Relaxed structures: In0.5625Al0.125Ga0.3125As/In0.4375Al0.5625As0.875Sb0.125 on InP(001)

Each layer is strained to the substrate's lattice, and an alloy is one quasirandom cell.

A superlattice of the two layers (Al15As44Ga9In24Sb4), relaxed in r2SCAN:
96
Lattice="8.3226 0 0 0 8.3226 0 0 0 35.4786" pbc="T T T"
In 0.007 0.037 0.739
Ga 4.127 4.19 0.699
Ga 4.152 8.29 0.681
Ga 0.035 4.13 0.767
As 6.224 4.171 2.038
As 2.102 4.233 2.127
As 6.117 8.316 2.141
As 2.204 8.232 2.185
In 2.138 2.096 3.636
Ga 2.126 6.208 3.612
In 6.175 2.118 3.655
In 6.205 6.208 3.667
As 0.126 6.244 5.04
As 0.012 2.073 5.122
As 4.039 6.131 5.17
As 4.139 2.181 5.285
In 0.073 4.179 6.653
Al 4.104 4.18 6.673
In 0.078 8.301 6.661
In 4.101 8.294 6.678
As 6.146 4.183 8.012
As 6.256 8.315 8.13
As 2.195 4.171 8.233
As 2.085 0.002 8.351
In 6.211 2.123 9.629
Al 2.113 6.215 9.647
In 6.21 6.212 9.636
Ga 2.117 2.121 9.653
As 0.098 6.143 11.03
As 0.106 2.182 11.057
As 4.064 6.249 11.14
As 4.058 2.08 11.164
Ga 0.055 4.18 12.478
Ga 4.119 4.179 12.496
In 0.055 8.308 12.511
Ga 4.103 8.309 12.528
As 6.253 4.159 13.764
As 6.139 0.01 13.886
As 2.083 4.251 13.905
As 2.183 8.228 14.059
In 2.103 2.136 15.438
In 6.216 2.126 15.415
Ga 2.125 6.18 15.433
In 6.214 6.205 15.393
As 0.095 6.211 16.822
As 4.084 6.108 16.934
As 0.001 2.103 16.962
As 4.158 2.22 17.022
In 0.085 8.274 18.422
In 4.099 8.31 18.373
Al 4.149 4.178 18.474
In 8.317 4.205 18.516
As 2.205 4.249 19.959
As 6.102 4.163 19.986
Sb 6.229 0.009 20.098
As 2.117 8.242 20.056
Al 2.228 6.219 21.421
In 2.119 2.113 21.499
Al 6.2 2.222 21.526
Al 6.096 6.112 21.469
Sb 0.002 6.127 22.838
As 8.216 2.21 22.921
As 4.268 2.095 23.036
As 4.165 6.226 22.978
In 8.247 0.065 24.421
Al 4.194 4.164 24.377
Al 4.213 8.317 24.371
Al 8.277 4.089 24.457
As 2.093 4.137 25.65
As 2.191 0.013 25.751
As 6.216 4.155 25.852
As 6.105 0.001 25.964
In 2.117 6.193 27.25
In 2.127 2.121 27.281
Al 6.197 2.111 27.289
Al 6.207 6.207 27.269
As 8.23 2.097 28.681
As 8.223 6.217 28.654
As 4.26 2.208 28.785
As 4.267 6.112 28.772
In 4.158 0.003 30.182
In 0.015 8.303 30.211
Al 4.204 4.154 30.266
In 8.262 4.173 30.293
As 2.197 4.233 31.665
As 6.101 4.126 31.843
As 2.103 8.247 31.772
Sb 6.23 0.037 31.979
Al 2.218 6.208 33.13
In 2.109 2.114 33.24
Al 6.089 6.102 33.284
Al 6.2 2.228 33.425
Sb 0.03 6.127 34.595
As 4.115 6.22 34.726
As 4.193 2.099 34.849
As 8.273 2.207 34.753
